Relaxed structures from a DFT study of gaseous OsF3; name: osmium trifluoride

They can include metastable forms and fragments. An ion may have rearranged or come apart. Learned potentials proposed many of the starting structures.

The neutral form of OsF3 (3 F and 1 Os atoms, quartet), relaxed in ωB97X-D3(BJ):
4
pbc="F F F"
Os 0.069 0.069 -0.172
F -1.546 -0.628 0.388
F 0.701 -0.167 1.545
F 0.776 0.726 -1.761

The cation of OsF3 (3 F and 1 Os atoms, charge +1, triplet), relaxed in ωB97X-D3(BJ):
4
pbc="F F F"
Os 0 0 0
F -1.66 -0.581 0.103
F 1.033 -0.032 1.427
F 0.627 0.612 -1.529

The anion of OsF3 (3 F and 1 Os atoms, charge -1, quintet), relaxed in ωB97X-D3(BJ):
4
pbc="F F F"
Os 0.399 0.159 -0.008
F -1.492 -0.59 0.03
F 0.736 -0.175 1.86
F 0.356 0.606 -1.882
